Relaxed crystal structures

TlPd3O4 (Fm-3m), relaxed in r2SCAN:
{"group": "Fm-3m", "cell": {"a": 9.625}, "sites": [["Tl", "4a", 0, 0, 0], ["Tl", "4b", 0.5, 0.5, 0.5], ["Pd", "24d", 0, 0.25, 0.25], ["O", "32f", 0.1418, 0.1418, 0.1418]]}

Lu2PdO4 (Cmce), relaxed in r2SCAN:
{"group": "Cmce", "cell": {"a": 11.663, "b": 5.513, "c": 5.51}, "sites": [["Lu", "8d", 0.34, 0, 0], ["Pd", "4a", 0, 0, 0], ["O", "8e", 0.25, 0.2406, 0.25], ["O", "8f", 0, 0.1733, 0.6733]]}

SmScO3 (Ibca), relaxed in r2SCAN:
{"group": "Ibca", "cell": {"a": 10.311, "b": 10.366, "c": 10.539}, "sites": [["Sc", "8b", 0.25, 0.25, 0.25], ["Sc", "8c", 0.9625, 0, 0.25], ["Sm", "8d", 0.25, 0.9693, 0], ["Sm", "8e", 0, 0.25, 0.9645], ["O", "16f", 0.3906, 0.1483, 0.3704], ["O", "16f", 0.3845, 0.3926, 0.1639], ["O", "16f", 0.1594, 0.3752, 0.3779]]}
